Relaxed surfaces of SrCa3O4 (R-3m)

Miller indices refer to the conventional cell with roughly a = 3.5 Å, c = 33.9 Å. A slab's termination, or an adsorbate's site, needn't be the most stable one. Unless it was free, the lattice is the bulk crystal's, which may come from another functional.

A (01-18) slab (15 Ca, 20 O and 5 Sr atoms), relaxed in r2SCAN+rVV10:
40
Lattice="3.4417 0 0 0 13.7914 0 0 0 25.2935" pbc="T T F"
Sr 1.721 5.253 7.63
O 0 3.376 7.716
Ca 1.721 1.657 7.793
O 0 7.065 7.841
Ca 1.721 8.728 7.895
O 0 10.402 7.922
Ca 1.721 12.073 7.886
O 0 13.76 7.867
O 1.721 1.651 10.136
Sr 0 3.507 10.16
O 1.721 5.327 10.177
Ca 0 6.99 10.215
O 1.721 8.69 10.239
O 1.721 12.063 10.236
Ca 0 13.755 10.205
Ca 0 10.377 10.26
Sr 1.721 1.767 12.647
Ca 1.721 5.285 12.65
O 0 6.969 12.632
Ca 1.721 8.662 12.647
Ca 1.721 12.04 12.644
O 0 13.718 12.609
O 0 3.607 12.684
O 0 10.355 12.661
Ca 0 6.948 15.034
Sr 0 0.027 15.133
Ca 0 3.57 15.089
O 1.721 5.262 15.058
O 1.721 8.635 15.054
Ca 0 10.335 15.078
O 1.721 11.998 15.117
O 1.721 1.883 15.158
O 0 3.565 17.427
Ca 1.721 5.252 17.408
O 0 6.923 17.372
Ca 1.721 8.597 17.399
Ca 1.721 1.876 17.501
O 0 10.26 17.453
O 0 0.158 17.577
Sr 1.721 12.072 17.663

A (0 1 -1 11) slab (30 Ca, 40 O and 10 Sr atoms), relaxed in r2SCAN+rVV10:
80
Lattice="6.8834 0 0 1.7209 15.6993 0 0 0 26.099" pbc="T T F"
Sr 6.884 0.611 7.531
O 1.59 2.091 8.101
O 5.294 2.09 8.101
Ca 3.442 3.451 8.331
Ca 6.884 3.69 8.461
O 1.739 5.233 8.72
O 5.144 5.233 8.72
Ca 3.442 6.787 8.931
Ca 6.883 6.838 8.942
O 1.719 8.475 9.179
O 5.165 8.473 9.178
Ca 3.442 10.095 9.334
Ca 6.884 10.107 9.337
O 1.72 11.808 9.493
O 5.163 11.79 9.495
Sr 3.473 13.621 9.713
Sr 6.852 13.623 9.714
O 1.721 15.42 9.792
O 5.162 15.37 10.194
Ca 1.765 1.388 10.32
Ca 5.118 1.389 10.32
O 3.442 3.06 10.668
O 6.883 3.105 10.735
Ca 1.735 4.733 11.002
Ca 5.149 4.733 11.002
O 3.441 6.418 11.289
O 6.884 6.427 11.252
Ca 1.723 8.067 11.483
Ca 5.16 8.068 11.483
O 3.444 9.746 11.655
O 6.881 9.745 11.659
Sr 1.722 11.556 11.941
Sr 5.162 11.559 11.95
O 3.425 13.369 12.181
O 6.9 13.37 12.18
Ca 1.721 15.03 12.473
Ca 5.163 15.034 12.473
O 1.695 0.983 12.728
O 5.188 0.983 12.728
Ca 6.883 2.666 13.04
Ca 3.442 2.659 13.059
O 1.747 4.341 13.371
O 5.137 4.342 13.371
Ca 3.442 5.994 13.626
Ca 6.883 5.99 13.626
O 1.738 7.654 13.918
O 5.146 7.654 13.919
Sr 6.884 9.465 14.149
Sr 3.441 9.468 14.158
O 1.718 11.278 14.444
O 5.165 11.279 14.44
Ca 3.439 12.957 14.616
Ca 6.886 12.956 14.616
O 1.721 14.606 14.81
O 5.162 14.597 14.847
Ca 1.707 0.592 15.097
Ca 5.176 0.592 15.097
O 3.442 2.219 15.363
O 6.883 2.264 15.431
Ca 1.676 3.936 15.779
Ca 5.207 3.936 15.779
O 6.884 5.654 15.905
O 3.442 5.604 16.307
Sr 1.69 7.403 16.386
Sr 5.194 7.401 16.385
O 3.443 9.216 16.606
O 6.883 9.234 16.604
Ca 1.721 10.929 16.765
Ca 5.162 10.916 16.762
O 3.444 12.549 16.92
O 6.881 12.551 16.921
Ca 1.72 14.237 17.168
Ca 5.163 14.186 17.157
O 1.702 0.091 17.379
O 5.181 0.092 17.379
Ca 3.442 1.634 17.638
Ca 6.883 1.874 17.768
O 1.852 3.234 17.998
O 5.032 3.234 17.998
Sr 3.442 4.714 18.568

A (01-18) slab (24 Ca, 32 O and 8 Sr atoms), relaxed in r2SCAN+rVV10 with the first 20 atoms held:
64
Lattice="3.4417 0 0 0 13.7914 0 0 0 32.601" pbc="T T F"
O 0 3.597 12.722
Ca 1.721 5.285 12.697
Ca 0 10.322 15.033
O 1.721 12.01 15.007
Sr 0 0.049 15.083
Ca 0 3.568 15.132
O 1.721 5.256 15.108
Ca 0 6.945 15.083
O 1.721 8.633 15.058
O 1.721 1.879 15.158
O 0 10.292 17.443
O 0 3.538 17.543
Ca 1.721 5.227 17.518
O 0 6.915 17.493
Ca 1.721 8.604 17.468
Sr 1.721 12.122 17.518
O 0 0.162 17.594
Ca 1.721 1.85 17.568
Ca 0 6.886 19.904
O 1.721 8.574 19.879
Sr 1.721 5.243 7.648
O 0 3.372 7.732
Ca 1.721 1.654 7.796
O 0 7.051 7.857
Ca 1.721 8.713 7.9
O 0 10.387 7.917
Ca 1.721 12.063 7.876
O 0 13.754 7.86
O 1.721 1.649 10.133
Sr 0 3.504 10.177
O 1.721 5.319 10.201
Ca 0 6.977 10.233
O 1.721 8.673 10.243
O 1.721 12.054 10.216
Ca 0 13.751 10.193
Ca 0 10.364 10.251
Sr 1.721 1.775 12.641
Ca 1.721 8.648 12.649
O 0 10.337 12.641
Ca 1.721 12.036 12.614
O 0 13.724 12.587
O 0 6.957 12.668
O 1.721 5.215 19.933
Ca 0 0.136 19.987
O 1.721 1.834 19.96
Ca 0 3.523 19.952
Sr 0 10.397 19.96
O 1.721 12.238 20.014
O 0 0.118 22.385
Ca 1.721 1.807 22.35
O 0 3.499 22.358
Ca 1.721 5.195 22.368
O 0 6.853 22.4
Sr 1.721 8.667 22.424
Ca 1.721 12.212 22.408
O 0 10.522 22.468
Ca 0 0.108 24.725
O 1.721 1.785 24.684
Ca 0 3.459 24.701
O 1.721 5.12 24.744
O 1.721 12.209 24.741
Ca 0 10.517 24.805
O 1.721 8.8 24.869
Sr 0 6.928 24.953
